Relaxed crystal structures

Mg2ThS4 (Imma), relaxed in r2SCAN:
{"group": "Imma", "cell": {"a": 8.115, "b": 7.68, "c": 10.875}, "sites": [["Mg", "4e", 0, 0.25, 0.6099], ["Mg", "4a", 0, 0, 0], ["Th", "4c", 0.25, 0.25, 0.25], ["S", "8h", 0, 0.0022, 0.2459], ["S", "8i", 0.2266, 0.25, -0.0026]]}

Th4CHS (Imma), relaxed in r2SCAN:
{"group": "Imma", "cell": {"a": 7.76, "b": 7.781, "c": 10.92}, "sites": [["H", "4e", 0, 0.25, 0.6254], ["C", "4a", 0, 0, 0], ["S", "4c", 0.25, 0.25, 0.25], ["Th", "8h", 0, -0.0109, 0.2377], ["Th", "8i", 0.2347, 0.25, -0.0093]]}

Al4SiC2 (Fd-3m), relaxed in r2SCAN:
{"group": "Fd-3m", "origin": 2, "cell": {"a": 9.197}, "sites": [["Si", "8a", 0.125, 0.125, 0.125], ["C", "16d", 0.5, 0.5, 0.5], ["Al", "32e", 0.2719, 0.2719, 0.2719]]}

Al4BCP (Imma), relaxed in r2SCAN:
{"group": "Imma", "cell": {"a": 6.628, "b": 6.459, "c": 9.266}, "sites": [["P", "4e", 0, 0.25, 0.6231], ["C", "4a", 0, 0, 0], ["B", "4c", 0.25, 0.25, 0.25], ["Al", "8h", 0, 0.0453, 0.2286], ["Al", "8i", 0.204, 0.25, 0.0241]]}

LuYMgS4 (Imma), relaxed in r2SCAN:
{"group": "Imma", "cell": {"a": 7.837, "b": 7.781, "c": 11.048}, "sites": [["Mg", "4e", 0, 0.25, 0.6248], ["Lu", "4a", 0, 0, 0], ["Y", "4c", 0.25, 0.25, 0.25], ["S", "8h", 0, 0.0069, 0.2424], ["S", "8i", 0.2367, 0.25, 0.0027]]}

LaMgAlS4 (Imma), relaxed in r2SCAN:
{"group": "Imma", "cell": {"a": 7.74, "b": 7.762, "c": 10.785}, "sites": [["Al", "4e", 0, 0.25, 0.6251], ["Mg", "4a", 0, 0, 0], ["La", "4c", 0.25, 0.25, 0.25], ["S", "8h", 0, -0.0166, 0.2449], ["S", "8i", 0.2452, 0.25, -0.0129]]}

La2SiP2S2 (Imma), relaxed in r2SCAN:
{"group": "Imma", "cell": {"a": 7.731, "b": 8.192, "c": 11.361}, "sites": [["Si", "4e", 0, 0.25, 0.6332], ["La", "4a", 0, 0, 0], ["La", "4c", 0.25, 0.25, 0.25], ["P", "8h", 0, -0.0211, 0.2606], ["S", "8i", 0.2717, 0.25, -0.0096]]}

LaAcBeS4 (Imma), relaxed in r2SCAN:
{"group": "Imma", "cell": {"a": 8.068, "b": 7.983, "c": 11.342}, "sites": [["Be", "4e", 0, 0.25, 0.6305], ["La", "4a", 0, 0, 0], ["Ac", "4c", 0.25, 0.25, 0.25], ["S", "8h", 0, -0.0242, 0.2565], ["S", "8i", 0.2627, 0.25, -0.0126]]}

MgAl2S4 (Imma), relaxed in r2SCAN:
{"group": "Imma", "cell": {"a": 7.224, "b": 7.119, "c": 10.126}, "sites": [["Al", "4e", 0, 0.25, 0.6145], ["Mg", "4a", 0, 0, 0], ["Al", "4c", 0.25, 0.25, 0.25], ["S", "8h", 0, 0.0143, 0.2505], ["S", "8i", 0.2441, 0.25, 0.0128]]}

MgAl2S4 (Imma), relaxed in PBEsol:
{"group": "Imma", "cell": {"a": 7.203, "b": 7.094, "c": 10.105}, "sites": [["Al", "4e", 0, 0.25, 0.6145], ["Mg", "4a", 0, 0, 0], ["Al", "4c", 0.25, 0.25, 0.25], ["S", "8h", 0, 0.0149, 0.2502], ["S", "8i", 0.2435, 0.25, 0.0131]]}

Al2Si3C2 (Imma), relaxed in r2SCAN:
{"group": "Imma", "cell": {"a": 6.934, "b": 6.465, "c": 8.52}, "sites": [["Si", "4e", 0, 0.25, 0.6257], ["C", "4a", 0, 0, 0], ["C", "4c", 0.25, 0.25, 0.25], ["Si", "8h", 0, 0.0561, 0.2359], ["Al", "8i", 0.2011, 0.25, 0.0125]]}
